Relaxed crystal structures

BaYZrPdAu (I4mm), relaxed in r2SCAN:
{"group": "I4mm", "cell": {"a": 3.614, "c": 19.572}, "sites": [["Ba", "2a", 0, 0, 0], ["Y", "2a", 0, 0, 0.192], ["Zr", "2a", 0, 0, 0.8042], ["Pd", "2a", 0, 0, 0.6195], ["Au", "2a", 0, 0, 0.3696]]}

BaYZrPdAu (P4/nmm), relaxed in r2SCAN:
{"group": "P4/nmm", "origin": 2, "cell": {"a": 3.567, "c": 20.326}, "sites": [["Zr", "2c", 0.25, 0.25, 0.0461], ["Pd", "2c", 0.25, 0.25, 0.881], ["Y", "2c", 0.25, 0.25, 0.2102], ["Au", "2c", 0.25, 0.25, 0.7124], ["Ba", "2c", 0.25, 0.25, 0.4006]]}

BaYZrPdAu (Cmcm), relaxed in r2SCAN:
{"group": "Cmcm", "cell": {"a": 4.849, "b": 53.211, "c": 4.856}, "sites": [["Zr", "4c", 0, 0.0184, 0.25], ["Zr", "4c", 0, 0.4814, 0.25], ["Pd", "4c", 0, 0.9528, 0.25], ["Pd", "4c", 0, 0.5472, 0.25], ["Y", "4c", 0, 0.083, 0.25], ["Y", "4c", 0, 0.4156, 0.25], ["Au", "4c", 0, 0.8845, 0.25], ["Au", "4c", 0, 0.6155, 0.25], ["Ba", "4c", 0, 0.1593, 0.25], ["Ba", "4c", 0, 0.2775, 0.25]]}

BaYZrPdAu (Cmcm), relaxed in r2SCAN:
{"group": "Cmcm", "cell": {"a": 4.78, "b": 50.736, "c": 4.781}, "sites": [["Zr", "4c", 0, 0.0196, 0.25], ["Zr", "4c", 0, 0.4805, 0.25], ["Pd", "4c", 0, 0.9503, 0.25], ["Pd", "4c", 0, 0.553, 0.25], ["Y", "4c", 0, 0.0882, 0.25], ["Y", "4c", 0, 0.4121, 0.25], ["Au", "4c", 0, 0.876, 0.25], ["Ba", "4c", 0, 0.6529, 0.25], ["Ba", "4c", 0, 0.7809, 0.25], ["Au", "4c", 0, 0.7168, 0.25]]}

BaYZrPdAu (C2/m), relaxed in r2SCAN:
{"group": "C2/m", "cell": {"a": 14.616, "b": 3.641, "c": 10.163, "beta": 104.96}, "sites": [["Y", "4i", 0.1274, 0, 1.0015], ["Ba", "4i", 0.4248, 0, 0.3484], ["Zr", "4i", 0.179, 0, 0.3841], ["Pd", "4i", 0.5416, 0, 0.15], ["Au", "4i", 0.7457, 0, 0.2126]]}

Ba2Au (P4/nmm), relaxed in r2SCAN:
{"group": "P4/nmm", "origin": 2, "cell": {"a": 4.695, "c": 13.192}, "sites": [["Au", "2c", 0.25, 0.25, 0.1304], ["Ba", "2c", 0.25, 0.25, 0.8786], ["Ba", "2c", 0.25, 0.25, 0.3747]]}

Ba2Au (P4/mmm), relaxed in r2SCAN:
{"group": "P4/mmm", "cell": {"a": 4.691, "c": 6.566}, "sites": [["Au", "1a", 0, 0, 0], ["Ba", "1c", 0.5, 0.5, 0], ["Ba", "1b", 0, 0, 0.5]]}

BaYZrPdAu (I4/mmm), relaxed in r2SCAN:
{"group": "I4/mmm", "cell": {"a": 4.824, "c": 203.917}, "sites": [["Au", "2a", 0, 0, 0], ["Au", "2b", 0, 0, 0.5], ["Y", "8g", 0, 0.5, 0.0092], ["Pd", "4e", 0, 0, 0.0185], ["Pd", "4e", 0, 0, 0.4815], ["Zr", "8g", 0, 0.5, 0.0262], ["Zr", "4e", 0, 0, 0.0359], ["Zr", "4e", 0, 0, 0.4641], ["Pd", "8g", 0, 0.5, 0.0435], ["Y", "4e", 0, 0, 0.0528], ["Y", "4e", 0, 0, 0.4472], ["Au", "8g", 0, 0.5, 0.062], ["Y", "4e", 0, 0, 0.0713], ["Y", "4e", 0, 0, 0.4287], ["Pd", "8g", 0, 0.5, 0.0806], ["Zr", "4e", 0, 0, 0.0882], ["Zr", "4e", 0, 0, 0.4118], ["Zr", "8g", 0, 0.5, 0.0979], ["Pd", "4e", 0, 0, 0.1053], ["Pd", "4e", 0, 0, 0.3939], ["Y", "8g", 0, 0.5, 0.1147], ["Au", "4e", 0, 0, 0.1235], ["Ba", "4e", 0, 0, 0.3695], ["Ba", "4e", 0, 0, 0.1464], ["Au", "4e", 0, 0, 0.3536], ["Ba", "4e", 0, 0, 0.3378], ["Ba", "4e", 0, 0, 0.1781], ["Au", "4e", 0, 0, 0.3218], ["Ba", "4e", 0, 0, 0.3059], ["Ba", "4e", 0, 0, 0.21], ["Au", "4e", 0, 0, 0.29], ["Ba", "4e", 0, 0, 0.2741], ["Ba", "4e", 0, 0, 0.2422], ["Au", "4e", 0, 0, 0.2583]]}

BaYZrPdAu (Cmcm), relaxed in r2SCAN:
{"group": "Cmcm", "cell": {"a": 4.741, "b": 51.709, "c": 4.74}, "sites": [["Zr", "4c", 0, 0.0196, 0.25], ["Zr", "4c", 0, 0.4803, 0.25], ["Pd", "4c", 0, 0.9506, 0.25], ["Au", "4c", 0, 0.5551, 0.25], ["Y", "4c", 0, 0.0908, 0.25], ["Y", "4c", 0, 0.4091, 0.25], ["Pd", "4c", 0, 0.876, 0.25], ["Ba", "4c", 0, 0.6542, 0.25], ["Ba", "4c", 0, 0.7806, 0.25], ["Au", "4c", 0, 0.7174, 0.25]]}

BaYZrPdAu (Pmmn), relaxed in r2SCAN:
{"group": "Pmmn", "origin": 2, "cell": {"a": 4.791, "b": 4.855, "c": 47.291}, "sites": [["Ba", "2a", 0.25, 0.25, 0.0974], ["Ba", "2a", 0.25, 0.25, 0.2056], ["Ba", "2a", 0.25, 0.25, 0.8444], ["Ba", "2b", 0.25, 0.75, 0.0288], ["Y", "2b", 0.25, 0.75, 0.2715], ["Y", "2b", 0.25, 0.75, 0.3498], ["Y", "2b", 0.25, 0.75, 0.6505], ["Y", "2b", 0.25, 0.75, 0.7283], ["Zr", "2a", 0.25, 0.25, 0.4652], ["Zr", "2a", 0.25, 0.25, 0.5348], ["Zr", "2b", 0.25, 0.75, 0.4234], ["Zr", "2b", 0.25, 0.75, 0.5766], ["Pd", "2a", 0.25, 0.25, 0.3059], ["Pd", "2a", 0.25, 0.25, 0.3904], ["Pd", "2a", 0.25, 0.25, 0.6095], ["Pd", "2b", 0.25, 0.75, 0.5], ["Au", "2a", 0.25, 0.25, 0.6878], ["Au", "2a", 0.25, 0.25, 0.7674], ["Au", "2a", 0.25, 0.25, 0.9173], ["Au", "2b", 0.25, 0.75, 0.9564]]}
